Relaxed structures from a DFT study of the hcp Ru(0001) / 7.2 C atoms per nm² / CsCl-type RuAl(110) junction

They can include metastable forms and reference structures, such as a clean host or a free molecule. Learned potentials proposed many of the starting structures, and made any amorphous part.

The stack (Al40C7Ru114), relaxed in r2SCAN under constraints:
161
Lattice="7.2308 0 0 2.4954 13.5277 0 0 0 33" pbc="T T F"
Ru 4.129 0.6 6.5
Ru 6.705 1.501 6.5
Ru 2.051 2.403 6.5
Ru 4.628 3.305 6.5
Ru 7.204 4.207 6.5
Ru 2.55 5.109 6.5
Ru 5.127 6.011 6.5
Ru 7.703 6.913 6.5
Ru 3.049 7.814 6.5
Ru 5.626 8.716 6.5
Ru 8.202 9.618 6.5
Ru 3.548 10.52 6.5
Ru 6.125 11.422 6.5
Ru 8.702 12.324 6.5
Ru 4.047 13.226 6.5
Ru 7.23 0.002 8.614
Ru 2.576 0.903 8.614
Ru 5.153 1.805 8.614
Ru 7.729 2.707 8.614
Ru 3.075 3.609 8.614
Ru 5.652 4.511 8.614
Ru 8.228 5.413 8.614
Ru 3.574 6.315 8.614
Ru 6.151 7.216 8.614
Ru 8.727 8.118 8.614
Ru 4.073 9.02 8.614
Ru 6.65 9.922 8.614
Ru 9.227 10.824 8.614
Ru 4.572 11.726 8.614
Ru 7.149 12.628 8.614
Ru 4.132 0.6 10.694
Ru 6.717 1.516 10.733
Ru 2.052 2.411 10.699
Ru 4.626 3.318 10.741
Ru 7.199 4.206 10.703
Ru 2.54 5.118 10.731
Ru 5.108 6.014 10.731
Ru 7.686 6.9 10.723
Ru 3.051 7.814 10.716
Ru 5.617 8.7 10.713
Ru 8.212 9.618 10.731
Ru 3.564 10.515 10.705
Ru 6.139 11.432 10.731
Ru 8.706 12.334 10.684
Ru 4.062 13.239 10.737
Ru 0.016 0 12.821
Ru 5.167 1.805 12.823
Ru 3.057 3.648 12.847
Ru 8.205 5.436 12.831
Ru 6.154 7.236 12.844
Ru 8.685 8.049 12.803
Ru 6.622 9.891 12.8
Ru 2.047 10.898 12.811
Ru 4.598 11.707 12.817
Ru 2.637 0.945 12.866
Ru 0.544 2.738 12.863
Ru 5.671 4.522 12.855
Ru 3.51 6.335 12.879
Ru 4.074 9.05 12.888
Ru 7.21 12.671 12.851
Ru 8.314 9.581 14.761
Ru 6.805 1.527 14.948
Ru 4.982 5.937 14.93
Ru 2.993 7.902 14.935
Ru 6.283 11.399 14.886
Ru 4.193 13.23 14.923
Ru 4.145 0.555 14.992
Ru 2.029 2.374 14.983
Ru 4.67 3.344 14.964
Ru 7.136 4.182 14.969
Ru 3.518 10.478 15.006
Ru 8.727 12.286 14.975
Ru 2.419 5.332 15.106
Ru 5.563 8.721 15.089
C 5.202 1.772 16.111
C 3.005 3.672 16.06
C 7.959 5.478 16.119
C 4.798 11.535 16.127
C 2.649 13.446 16.105
C 5.72 7.126 16.195
C 7.04 9.637 16.16
Ru 4.031 7.351 17.336
Ru 8.733 9.136 17.337
Ru 3.776 2.291 17.426
Ru 1.452 3.98 17.396
Ru 6.434 5.714 17.4
Ru 6.109 0.572 17.487
Ru 6.182 10.775 17.537
Ru 3.743 12.414 17.528
Al 1.348 1.427 17.554
Al 6.259 3.15 17.556
Al 3.938 4.878 17.607
Al 1.599 6.667 17.58
Al 6.186 13.266 17.594
Al 3.855 9.842 17.667
Al 8.589 11.58 17.689
Al 6.396 8.266 17.763
Ru 2.566 0.624 19.64
Ru 7.426 2.311 19.62
Ru 5.07 4.006 19.62
Ru 2.684 5.701 19.621
Al 4.988 1.471 19.735
Al 2.625 3.161 19.707
Al 7.499 4.84 19.709
Al 5.098 6.537 19.707
Ru 7.537 7.372 19.683
Al 2.695 8.227 19.696
Ru 5.088 9.07 19.698
Al 7.502 9.91 19.748
Ru 2.653 10.756 19.684
Ru 7.443 12.456 19.682
Al 5.036 11.614 19.795
Al 2.634 13.306 19.779
Ru 6.203 0.626 21.834
Al 1.394 1.469 21.806
Ru 3.815 2.317 21.815
Al 6.241 3.156 21.805
Ru 1.43 4 21.811
Al 3.85 4.845 21.801
Ru 6.267 5.687 21.813
Al 1.463 6.526 21.821
Ru 3.867 7.376 21.819
Al 6.283 8.22 21.824
Ru 8.693 9.061 21.832
Al 3.864 9.917 21.829
Ru 6.282 10.759 21.845
Al 8.687 11.608 21.821
Ru 3.87 12.46 21.847
Al 6.279 13.308 21.82
Ru 2.605 0.617 23.942
Al 5.021 1.463 23.942
Ru 7.436 2.308 23.942
Al 2.621 3.154 23.942
Ru 5.037 3.999 23.942
Al 7.452 4.845 23.942
Ru 2.637 5.69 23.942
Al 5.053 6.536 23.942
Ru 7.468 7.381 23.942
Al 2.653 8.227 23.942
Ru 5.069 9.072 23.942
Al 7.484 9.918 23.942
Ru 2.669 10.763 23.942
Al 5.085 11.609 23.942
Ru 7.5 12.454 23.942
Al 2.685 13.3 23.942
Ru 6.22 0.617 26.073
Al 1.405 1.463 26.073
Ru 3.821 2.308 26.073
Al 6.236 3.154 26.073
Ru 1.421 3.999 26.073
Al 3.837 4.845 26.073
Ru 6.252 5.69 26.073
Al 1.437 6.536 26.073
Ru 3.853 7.381 26.073
Al 6.268 8.227 26.073
Ru 8.684 9.072 26.073
Al 3.869 9.918 26.073
Ru 6.284 10.763 26.073
Al 8.7 11.609 26.073
Ru 3.885 12.454 26.073
Al 6.3 13.3 26.073

The stack (Al39C7Ru114), relaxed in r2SCAN under constraints:
160
Lattice="7.2308 0 0 2.4954 13.5277 0 0 0 33" pbc="T T F"
Ru 4.129 0.6 6.5
Ru 6.705 1.501 6.5
Ru 2.051 2.403 6.5
Ru 4.628 3.305 6.5
Ru 7.204 4.207 6.5
Ru 2.55 5.109 6.5
Ru 5.127 6.011 6.5
Ru 7.703 6.913 6.5
Ru 3.049 7.814 6.5
Ru 5.626 8.716 6.5
Ru 8.202 9.618 6.5
Ru 3.548 10.52 6.5
Ru 6.125 11.422 6.5
Ru 8.702 12.324 6.5
Ru 4.047 13.226 6.5
Ru 7.23 0.002 8.614
Ru 2.576 0.903 8.614
Ru 5.153 1.805 8.614
Ru 7.729 2.707 8.614
Ru 3.075 3.609 8.614
Ru 5.652 4.511 8.614
Ru 8.228 5.413 8.614
Ru 3.574 6.315 8.614
Ru 6.151 7.216 8.614
Ru 8.727 8.118 8.614
Ru 4.073 9.02 8.614
Ru 6.65 9.922 8.614
Ru 9.227 10.824 8.614
Ru 4.572 11.726 8.614
Ru 7.149 12.628 8.614
Ru 4.141 0.6 10.736
Ru 6.718 1.494 10.702
Ru 2.062 2.414 10.723
Ru 4.63 3.314 10.691
Ru 7.211 4.216 10.734
Ru 2.542 5.114 10.7
Ru 5.127 6.017 10.718
Ru 7.692 6.913 10.716
Ru 3.046 7.815 10.726
Ru 5.616 8.717 10.711
Ru 8.195 9.623 10.732
Ru 3.541 10.526 10.728
Ru 6.127 11.419 10.698
Ru 8.708 12.324 10.747
Ru 4.043 13.221 10.712
Ru 2.576 0.904 12.801
Ru 5.213 1.847 12.819
Ru 0.525 2.695 12.82
Ru 5.655 4.525 12.822
Ru 8.703 8.118 12.832
Ru 4.054 9.033 12.828
Ru 7.156 12.593 12.835
Ru 3.112 3.635 12.851
Ru 1.01 5.438 12.863
Ru 3.571 6.311 12.855
Ru 6.132 7.233 12.873
Ru 6.61 9.92 12.854
Ru 1.997 10.826 12.886
Ru 4.582 11.735 12.863
Ru 2.517 13.525 12.869
Ru 4.269 0.588 14.835
Ru 2.167 2.402 14.932
Ru 6.141 11.471 14.926
Ru 6.702 1.437 14.958
Ru 4.622 3.246 14.954
Ru 7.268 4.229 14.96
Ru 2.506 5.05 14.978
Ru 5.141 6.049 14.999
Ru 7.603 6.91 14.99
Ru 3.013 7.857 14.983
Ru 5.652 8.752 14.99
Ru 8.106 9.699 14.975
Ru 3.542 10.627 14.987
Ru 8.667 12.345 14.999
Ru 4.024 13.158 15.006
C 2.8 0.719 16.077
C 0.598 2.589 16.099
C 5.645 4.434 16.115
C 3.453 6.258 16.16
C 8.534 8.174 16.196
C 4.122 9.194 16.164
Al 7.764 11.035 17.148
Ru 2.506 9.373 17.295
Ru 6.352 13.107 17.347
Al 6.299 0.285 17.401
Ru 1.454 1.271 17.405
Al 4.001 2.132 17.442
Ru 6.402 3.046 17.398
Ru 4.129 4.782 17.395
Ru 1.887 6.55 17.418
Ru 6.901 8.352 17.404
Al 3.872 11.948 17.362
Al 1.707 3.92 17.483
Al 6.687 5.724 17.484
Al 4.416 7.58 17.552
C 6.296 9.969 18.36
Ru 5.453 11.358 19.388
Ru 5.304 1.319 19.494
Ru 2.9 3.031 19.521
Ru 7.748 4.73 19.536
Ru 5.377 6.434 19.532
Ru 3.01 13.138 19.507
Al 2.889 0.497 19.6
Al 5.322 3.877 19.648
Ru 2.927 8.114 19.608
Ru 7.85 9.819 19.559
Al 3.003 10.638 19.642
Al 0.472 2.191 19.651
Al 2.945 5.571 19.657
Al 7.787 7.238 19.675
Al 7.815 12.378 19.667
Al 5.309 8.858 19.805
Al 6.507 0.487 21.695
Ru 1.701 1.331 21.725
Al 4.117 2.172 21.691
Ru 6.531 3.024 21.726
Al 1.718 3.865 21.708
Ru 4.14 4.712 21.725
Al 6.555 5.56 21.717
Ru 1.744 6.396 21.748
Al 4.162 7.243 21.741
Al 6.591 10.639 21.741
Ru 8.995 11.477 21.719
Al 4.168 12.328 21.716
Ru 6.575 13.164 21.715
Ru 6.6 8.101 21.759
Al 1.782 8.934 21.77
Ru 4.175 9.809 21.754
Al 2.907 0.489 23.848
Ru 5.323 1.334 23.848
Al 0.508 2.18 23.848
Ru 2.923 3.025 23.848
Al 5.339 3.871 23.848
Ru 7.755 4.716 23.848
Al 2.939 5.562 23.848
Ru 5.355 6.407 23.848
Al 7.771 7.253 23.848
Ru 2.955 8.098 23.848
Al 5.371 8.944 23.848
Ru 7.787 9.789 23.848
Al 2.971 10.635 23.848
Ru 5.387 11.48 23.848
Al 7.802 12.326 23.848
Ru 2.987 13.171 23.848
Al 6.523 0.489 25.98
Ru 1.708 1.334 25.98
Al 4.123 2.18 25.98
Ru 6.539 3.025 25.98
Al 1.724 3.871 25.98
Ru 4.139 4.716 25.98
Al 6.555 5.562 25.98
Ru 1.74 6.407 25.98
Al 4.155 7.253 25.98
Ru 6.571 8.098 25.98
Al 1.756 8.944 25.98
Ru 4.171 9.789 25.98
Al 6.587 10.635 25.98
Ru 9.002 11.48 25.98
Al 4.187 12.326 25.98
Ru 6.603 13.171 25.98

The stack (Al40C7Ru113), relaxed in r2SCAN under constraints:
160
Lattice="7.2308 0 0 2.4954 13.5277 0 0 0 33" pbc="T T F"
Ru 4.129 0.6 6.5
Ru 6.705 1.501 6.5
Ru 2.051 2.403 6.5
Ru 4.628 3.305 6.5
Ru 7.204 4.207 6.5
Ru 2.55 5.109 6.5
Ru 5.127 6.011 6.5
Ru 7.703 6.913 6.5
Ru 3.049 7.814 6.5
Ru 5.626 8.716 6.5
Ru 8.202 9.618 6.5
Ru 3.548 10.52 6.5
Ru 6.125 11.422 6.5
Ru 8.702 12.324 6.5
Ru 4.047 13.226 6.5
Ru 7.23 0.002 8.614
Ru 2.576 0.903 8.614
Ru 5.153 1.805 8.614
Ru 7.729 2.707 8.614
Ru 3.075 3.609 8.614
Ru 5.652 4.511 8.614
Ru 8.228 5.413 8.614
Ru 3.574 6.315 8.614
Ru 6.151 7.216 8.614
Ru 8.727 8.118 8.614
Ru 4.073 9.02 8.614
Ru 6.65 9.922 8.614
Ru 9.227 10.824 8.614
Ru 4.572 11.726 8.614
Ru 7.149 12.628 8.614
Ru 4.101 0.599 10.708
Ru 6.715 1.496 10.735
Ru 2.037 2.397 10.728
Ru 4.636 3.293 10.718
Ru 7.203 4.198 10.733
Ru 2.537 5.11 10.688
Ru 5.11 6.034 10.691
Ru 7.703 6.907 10.68
Ru 3.051 7.82 10.731
Ru 5.636 8.722 10.705
Ru 8.209 9.627 10.719
Ru 3.559 10.541 10.692
Ru 6.125 11.43 10.734
Ru 8.709 12.317 10.729
Ru 4.057 13.236 10.753
Ru 3.068 3.652 12.786
Ru 5.601 4.587 12.808
Ru 8.23 5.424 12.807
Ru 3.554 6.266 12.799
Ru 6.171 7.211 12.792
Ru 8.714 8.109 12.809
Ru 4.134 9.075 12.792
Ru 6.68 9.921 12.816
Ru 2.05 10.802 12.832
Ru 7.159 12.639 12.84
Ru 2.579 0.911 12.87
Ru 5.138 1.733 12.862
Ru 4.583 11.743 12.936
Ru 2.513 13.495 12.856
Ru 0.51 2.717 13.019
C 5.908 3.065 14.091
C 2.104 2.779 14.366
Ru 3.155 7.848 14.829
Ru 5.086 6.113 14.938
Ru 7.634 6.789 14.932
Ru 5.602 8.628 14.907
Ru 8.325 9.574 14.943
Ru 8.679 12.146 14.922
Ru 4.175 0.551 15.009
Ru 3.628 10.472 14.988
Ru 6.144 11.487 15.025
C 2.495 1.66 15.148
Ru 2.212 4.725 15.064
Ru 4.112 13.257 15.144
Ru 6.594 1.446 15.159
Ru 6.885 4.283 15.177
C 6.691 9.812 16.033
C 3.781 5.125 16.065
C 1.688 7.805 16.06
C 9.576 13.257 16.151
Ru 2.893 1.473 17.16
Ru 7.706 3.263 17.309
Ru 5.248 4.904 17.346
Ru 2.815 6.575 17.292
Ru 5.231 10.021 17.334
Ru 2.929 11.718 17.308
Ru 7.817 13.403 17.296
Al 5.29 2.388 17.376
Al 5.223 7.445 17.418
Ru 7.597 8.341 17.382
Al 2.862 9.164 17.406
Al 5.366 12.536 17.427
Al 2.844 3.953 17.539
Al 7.652 5.749 17.464
Al 7.757 10.916 17.505
Al 0.544 0.835 17.648
Al 4.07 0.692 19.538
Ru 6.46 1.554 19.549
Ru 4.093 3.205 19.512
Al 6.508 4.067 19.548
Ru 1.666 4.925 19.531
Ru 6.474 6.623 19.513
Ru 4.065 8.297 19.486
Ru 8.922 9.999 19.512
Ru 6.53 11.709 19.517
Al 1.677 2.39 19.571
Al 4.067 5.759 19.569
Al 1.656 7.459 19.568
Al 6.471 9.175 19.6
Al 4.103 10.843 19.583
Al 8.963 12.539 19.573
Ru 4.165 13.369 19.557
Al 0.439 0.697 21.675
Ru 2.857 1.535 21.678
Al 5.266 2.386 21.687
Ru 7.683 3.232 21.679
Al 2.87 4.07 21.664
Ru 5.279 4.919 21.672
Al 7.687 5.768 21.667
Ru 2.873 6.61 21.679
Al 5.282 7.459 21.665
Ru 7.707 8.303 21.68
Al 2.89 9.146 21.663
Ru 5.301 9.994 21.682
Al 7.722 10.838 21.668
Ru 2.906 11.687 21.683
Al 5.334 12.526 21.689
Ru 7.747 13.376 21.678
Al 4.047 0.695 23.797
Ru 6.463 1.54 23.797
Al 1.648 2.386 23.797
Ru 4.063 3.231 23.797
Al 6.479 4.077 23.797
Ru 1.664 4.922 23.797
Al 4.079 5.768 23.797
Ru 6.495 6.613 23.797
Al 1.68 7.459 23.797
Ru 4.095 8.304 23.797
Al 6.511 9.15 23.797
Ru 8.926 9.995 23.797
Al 4.111 10.841 23.797
Ru 6.527 11.686 23.797
Al 8.942 12.532 23.797
Ru 4.127 13.377 23.797
Al 0.432 0.695 25.928
Ru 2.847 1.54 25.928
Al 5.263 2.386 25.928
Ru 7.679 3.231 25.928
Al 2.863 4.077 25.928
Ru 5.279 4.922 25.928
Al 7.695 5.768 25.928
Ru 2.879 6.613 25.928
Al 5.295 7.459 25.928
Ru 7.711 8.304 25.928
Al 2.895 9.15 25.928
Ru 5.311 9.995 25.928
Al 7.726 10.841 25.928
Ru 2.911 11.686 25.928
Al 5.327 12.532 25.928
Ru 7.742 13.377 25.928

One of the parted halves (C3Ru75), relaxed in r2SCAN with the first 30 atoms held:
78
Lattice="7.2308 0 0 2.4954 13.5277 0 0 0 33" pbc="T T F"
Ru 4.129 0.6 6.5
Ru 6.705 1.501 6.5
Ru 2.051 2.403 6.5
Ru 4.628 3.305 6.5
Ru 7.204 4.207 6.5
Ru 2.55 5.109 6.5
Ru 5.127 6.011 6.5
Ru 7.703 6.913 6.5
Ru 3.049 7.814 6.5
Ru 5.626 8.716 6.5
Ru 8.202 9.618 6.5
Ru 3.548 10.52 6.5
Ru 6.125 11.422 6.5
Ru 8.702 12.324 6.5
Ru 4.047 13.226 6.5
Ru 7.23 0.002 8.614
Ru 2.576 0.903 8.614
Ru 5.153 1.805 8.614
Ru 7.729 2.707 8.614
Ru 3.075 3.609 8.614
Ru 5.652 4.511 8.614
Ru 8.228 5.413 8.614
Ru 3.574 6.315 8.614
Ru 6.151 7.216 8.614
Ru 8.727 8.118 8.614
Ru 4.073 9.02 8.614
Ru 6.65 9.922 8.614
Ru 9.227 10.824 8.614
Ru 4.572 11.726 8.614
Ru 7.149 12.628 8.614
Ru 4.136 0.601 10.731
Ru 6.708 1.498 10.713
Ru 2.052 2.408 10.729
Ru 4.631 3.305 10.727
Ru 7.209 4.207 10.729
Ru 2.552 5.111 10.719
Ru 5.127 6.009 10.71
Ru 7.706 6.92 10.718
Ru 3.05 7.815 10.719
Ru 5.63 8.719 10.739
Ru 8.201 9.618 10.723
Ru 3.551 10.525 10.73
Ru 6.115 11.42 10.697
Ru 8.704 12.323 10.73
Ru 4.052 13.215 10.715
Ru 2.58 0.915 12.849
Ru 5.651 4.505 12.832
Ru 4.068 9.024 12.836
Ru 2.007 10.827 12.84
Ru 0.012 0.009 12.859
Ru 5.162 1.805 12.856
Ru 7.724 2.702 12.86
Ru 3.076 3.605 12.865
Ru 1.001 5.417 12.866
Ru 3.581 6.309 12.864
Ru 6.159 7.201 12.857
Ru 1.505 8.125 12.87
Ru 6.647 9.94 12.873
Ru 4.56 11.718 12.894
Ru 7.135 12.622 12.857
Ru 4.125 0.596 14.893
Ru 6.737 1.456 14.892
Ru 2.037 2.4 14.897
Ru 7.31 4.171 14.945
Ru 2.494 5.117 14.894
Ru 5.127 6.015 14.935
Ru 7.746 6.949 14.902
Ru 3.006 7.694 14.947
Ru 5.735 8.665 14.935
Ru 8.122 9.581 14.944
Ru 6.098 11.505 14.895
Ru 8.643 12.472 14.935
Ru 4.104 13.297 14.894
Ru 4.563 3.215 14.952
Ru 3.558 10.546 15.046
C 5.667 4.458 15.9
C 4.15 8.909 15.914
C 9.098 10.928 15.913

One of the parted halves (Al40C4Ru40), relaxed in r2SCAN with the first 32 atoms held:
84
Lattice="7.2308 0 0 2.4954 13.5277 0 0 0 33" pbc="T T F"
Al 2.431 0.161 23.937
Ru 4.847 1.006 23.937
Al 7.262 1.852 23.937
Ru 2.447 2.697 23.937
Al 4.863 3.543 23.937
Ru 7.278 4.388 23.937
Al 2.463 5.234 23.937
Ru 4.879 6.079 23.937
Al 7.294 6.925 23.937
Ru 2.479 7.77 23.937
Al 4.895 8.616 23.937
Ru 7.31 9.461 23.937
Al 2.495 10.307 23.937
Ru 4.911 11.152 23.937
Al 7.326 11.998 23.937
Ru 2.511 12.843 23.937
Al 6.047 0.161 26.069
Ru 1.232 1.006 26.069
Al 3.647 1.852 26.069
Ru 6.063 2.697 26.069
Al 1.247 3.543 26.069
Ru 3.663 4.388 26.069
Al 6.079 5.234 26.069
Ru 1.263 6.079 26.069
Al 3.679 6.925 26.069
Ru 6.095 7.77 26.069
Al 8.51 8.616 26.069
Ru 3.695 9.461 26.069
Al 6.111 10.307 26.069
Ru 8.526 11.152 26.069
Al 3.711 11.998 26.069
Ru 6.127 12.843 26.069
C 2.428 0.157 16.416
C 4.863 3.542 16.417
C 7.294 6.924 16.416
C 2.49 10.302 16.416
Al 6.044 0.159 17.532
Ru 1.216 1.012 17.498
Al 3.646 1.849 17.531
Ru 6.076 2.687 17.498
Al 1.247 3.54 17.532
Ru 3.649 4.395 17.499
Al 6.077 5.232 17.531
Ru 1.275 6.068 17.497
Al 3.677 6.923 17.532
Ru 6.08 7.776 17.498
Al 8.508 8.614 17.532
Ru 3.706 9.452 17.499
Al 6.108 10.304 17.533
Ru 8.51 11.159 17.499
Al 3.709 11.995 17.53
Ru 6.137 12.831 17.498
Ru 4.835 1.012 19.645
Ru 2.457 2.689 19.645
Ru 7.266 4.394 19.645
Ru 4.889 6.07 19.646
Ru 2.467 7.775 19.646
Ru 7.319 9.453 19.646
Ru 4.897 11.158 19.646
Ru 2.521 12.834 19.645
Al 2.431 0.16 19.698
Al 4.862 3.54 19.699
Al 7.294 6.924 19.697
Al 2.492 10.304 19.699
Al 7.262 1.85 19.793
Al 2.462 5.232 19.793
Al 4.893 8.614 19.792
Al 7.324 11.996 19.793
Al 6.046 0.16 21.799
Ru 1.238 1.001 21.831
Al 3.647 1.851 21.799
Ru 6.055 2.701 21.831
Al 1.247 3.542 21.799
Ru 3.67 4.382 21.831
Al 6.078 5.233 21.8
Ru 1.255 6.083 21.831
Al 3.679 6.924 21.799
Ru 6.101 7.764 21.831
Al 8.509 8.615 21.799
Ru 3.687 9.465 21.831
Al 6.109 10.306 21.799
Ru 8.533 11.146 21.831
Al 3.71 11.997 21.8
Ru 6.118 12.848 21.831

One of the parted halves (C4Ru75), relaxed in r2SCAN with the first 30 atoms held:
79
Lattice="7.2308 0 0 2.4954 13.5277 0 0 0 33" pbc="T T F"
Ru 4.129 0.6 6.5
Ru 6.705 1.501 6.5
Ru 2.051 2.403 6.5
Ru 4.628 3.305 6.5
Ru 7.204 4.207 6.5
Ru 2.55 5.109 6.5
Ru 5.127 6.011 6.5
Ru 7.703 6.913 6.5
Ru 3.049 7.814 6.5
Ru 5.626 8.716 6.5
Ru 8.202 9.618 6.5
Ru 3.548 10.52 6.5
Ru 6.125 11.422 6.5
Ru 8.702 12.324 6.5
Ru 4.047 13.226 6.5
Ru 7.23 0.002 8.614
Ru 2.576 0.903 8.614
Ru 5.153 1.805 8.614
Ru 7.729 2.707 8.614
Ru 3.075 3.609 8.614
Ru 5.652 4.511 8.614
Ru 8.228 5.413 8.614
Ru 3.574 6.315 8.614
Ru 6.151 7.216 8.614
Ru 8.727 8.118 8.614
Ru 4.073 9.02 8.614
Ru 6.65 9.922 8.614
Ru 9.227 10.824 8.614
Ru 4.572 11.726 8.614
Ru 7.149 12.628 8.614
Ru 4.139 0.603 10.736
Ru 6.702 1.501 10.694
Ru 2.055 2.413 10.735
Ru 4.627 3.308 10.698
Ru 7.21 4.213 10.741
Ru 2.548 5.107 10.727
Ru 5.127 6.014 10.735
Ru 7.697 6.914 10.696
Ru 3.052 7.811 10.712
Ru 5.631 8.711 10.718
Ru 8.204 9.616 10.729
Ru 3.554 10.525 10.729
Ru 6.121 11.423 10.69
Ru 8.706 12.33 10.729
Ru 4.05 13.225 10.714
Ru 2.581 0.906 12.83
Ru 2.007 10.829 12.808
Ru 7.229 0.004 12.867
Ru 5.159 1.808 12.864
Ru 0.497 2.694 12.866
Ru 3.085 3.609 12.871
Ru 5.643 4.51 12.85
Ru 8.223 5.436 12.871
Ru 3.576 6.328 12.854
Ru 6.149 7.216 12.883
Ru 8.718 8.116 12.862
Ru 4.08 9.027 12.855
Ru 6.648 9.936 12.862
Ru 4.573 11.725 12.869
Ru 7.15 12.613 12.87
Ru 4.227 0.57 14.947
Ru 6.668 1.446 14.886
Ru 4.612 3.239 14.942
Ru 7.302 4.17 14.931
Ru 2.475 5.066 14.94
Ru 7.675 6.99 14.9
Ru 3.016 7.891 14.929
Ru 5.671 8.773 14.898
Ru 8.133 9.551 14.946
Ru 6.078 11.378 14.883
Ru 4.03 13.194 14.943
Ru 2.035 2.473 14.955
Ru 5.147 6.043 15.035
Ru 3.646 10.501 14.96
Ru 8.686 12.396 14.953
C 2.601 0.91 15.918
C 5.737 4.427 15.937
C 3.458 6.38 15.939
C 2.003 10.817 15.903

One of the parted halves (Al40C3Ru40), relaxed in r2SCAN with the first 32 atoms held:
83
Lattice="7.2308 0 0 2.4954 13.5277 0 0 0 33" pbc="T T F"
Al 2.431 0.161 23.937
Ru 4.847 1.006 23.937
Al 7.262 1.852 23.937
Ru 2.447 2.697 23.937
Al 4.863 3.543 23.937
Ru 7.278 4.388 23.937
Al 2.463 5.234 23.937
Ru 4.879 6.079 23.937
Al 7.294 6.925 23.937
Ru 2.479 7.77 23.937
Al 4.895 8.616 23.937
Ru 7.31 9.461 23.937
Al 2.495 10.307 23.937
Ru 4.911 11.152 23.937
Al 7.326 11.998 23.937
Ru 2.511 12.843 23.937
Al 6.047 0.161 26.069
Ru 1.232 1.006 26.069
Al 3.647 1.852 26.069
Ru 6.063 2.697 26.069
Al 1.247 3.543 26.069
Ru 3.663 4.388 26.069
Al 6.079 5.234 26.069
Ru 1.263 6.079 26.069
Al 3.679 6.925 26.069
Ru 6.095 7.77 26.069
Al 8.51 8.616 26.069
Ru 3.695 9.461 26.069
Al 6.111 10.307 26.069
Ru 8.526 11.152 26.069
Al 3.711 11.998 26.069
Ru 6.127 12.843 26.069
C 2.448 0.19 16.418
C 4.86 3.54 16.421
C 7.28 6.9 16.418
Al 6.046 0.139 17.545
Ru 1.218 1.006 17.504
Al 3.65 1.851 17.536
Ru 6.077 2.686 17.502
Al 1.247 3.544 17.534
Ru 3.648 4.401 17.501
Al 6.076 5.236 17.535
Ru 1.278 6.082 17.505
Al 3.681 6.949 17.545
Ru 6.089 7.785 17.508
Al 6.112 10.308 17.546
Ru 6.133 12.831 17.508
Al 8.539 8.656 17.559
Ru 3.715 9.452 17.558
Ru 8.509 11.164 17.558
Al 3.685 11.96 17.559
Ru 4.848 1.012 19.65
Ru 2.461 2.69 19.645
Ru 7.265 4.398 19.645
Ru 4.879 6.075 19.649
Al 2.439 0.162 19.701
Al 4.863 3.544 19.698
Al 7.287 6.926 19.701
Ru 2.453 7.762 19.679
Al 4.856 8.632 19.733
Ru 7.3 9.447 19.678
Al 2.496 10.308 19.667
Ru 4.923 11.168 19.679
Al 7.367 11.984 19.732
Ru 2.538 12.853 19.679
Al 7.268 1.861 19.796
Al 2.458 5.226 19.796
Al 6.049 0.164 21.805
Ru 1.245 1.003 21.834
Al 3.651 1.851 21.799
Ru 6.056 2.705 21.832
Al 1.247 3.543 21.8
Ru 3.669 4.382 21.832
Al 6.076 5.236 21.799
Ru 1.251 6.084 21.833
Al 3.677 6.923 21.804
Ru 6.09 7.771 21.818
Al 8.504 8.613 21.812
Ru 3.685 9.467 21.822
Al 6.111 10.307 21.811
Ru 8.536 11.148 21.822
Al 3.718 12.001 21.812
Ru 6.132 12.844 21.819

One of the parted halves (C2Ru75), relaxed in r2SCAN with the first 30 atoms held:
77
Lattice="7.2308 0 0 2.4954 13.5277 0 0 0 33" pbc="T T F"
Ru 4.129 0.6 6.5
Ru 6.705 1.501 6.5
Ru 2.051 2.403 6.5
Ru 4.628 3.305 6.5
Ru 7.204 4.207 6.5
Ru 2.55 5.109 6.5
Ru 5.127 6.011 6.5
Ru 7.703 6.913 6.5
Ru 3.049 7.814 6.5
Ru 5.626 8.716 6.5
Ru 8.202 9.618 6.5
Ru 3.548 10.52 6.5
Ru 6.125 11.422 6.5
Ru 8.702 12.324 6.5
Ru 4.047 13.226 6.5
Ru 7.23 0.002 8.614
Ru 2.576 0.903 8.614
Ru 5.153 1.805 8.614
Ru 7.729 2.707 8.614
Ru 3.075 3.609 8.614
Ru 5.652 4.511 8.614
Ru 8.228 5.413 8.614
Ru 3.574 6.315 8.614
Ru 6.151 7.216 8.614
Ru 8.727 8.118 8.614
Ru 4.073 9.02 8.614
Ru 6.65 9.922 8.614
Ru 9.227 10.824 8.614
Ru 4.572 11.726 8.614
Ru 7.149 12.628 8.614
Ru 4.125 0.599 10.696
Ru 6.704 1.507 10.737
Ru 2.049 2.4 10.718
Ru 4.631 3.303 10.736
Ru 7.2 4.202 10.719
Ru 2.552 5.107 10.729
Ru 5.129 6.01 10.711
Ru 7.709 6.908 10.727
Ru 3.051 7.809 10.729
Ru 5.629 8.715 10.721
Ru 8.207 9.622 10.728
Ru 3.551 10.518 10.709
Ru 6.13 11.425 10.736
Ru 8.7 12.319 10.733
Ru 4.051 13.23 10.734
Ru 7.23 0.002 12.825
Ru 3.068 3.614 12.839
Ru 2.577 0.898 12.876
Ru 5.149 1.792 12.884
Ru 7.722 2.712 12.873
Ru 5.644 4.522 12.866
Ru 8.227 5.414 12.866
Ru 3.586 6.316 12.863
Ru 6.156 7.225 12.853
Ru 8.726 8.114 12.854
Ru 4.077 9.02 12.851
Ru 6.656 9.915 12.857
Ru 2.006 10.811 12.87
Ru 4.565 11.714 12.864
Ru 7.149 12.632 12.867
Ru 4.079 0.531 14.892
Ru 2.026 2.38 14.945
Ru 4.707 3.296 14.945
Ru 7.131 4.244 14.896
Ru 2.52 5.227 14.947
Ru 5.186 6.088 14.889
Ru 7.709 6.9 14.894
Ru 3.054 7.822 14.891
Ru 5.603 8.714 14.888
Ru 8.224 9.606 14.896
Ru 3.579 10.434 14.888
Ru 6.119 11.42 14.898
Ru 8.624 12.221 14.949
Ru 6.685 1.59 14.959
Ru 4.132 13.181 14.957
C 3.076 3.657 15.895
C 9.705 13.512 15.875
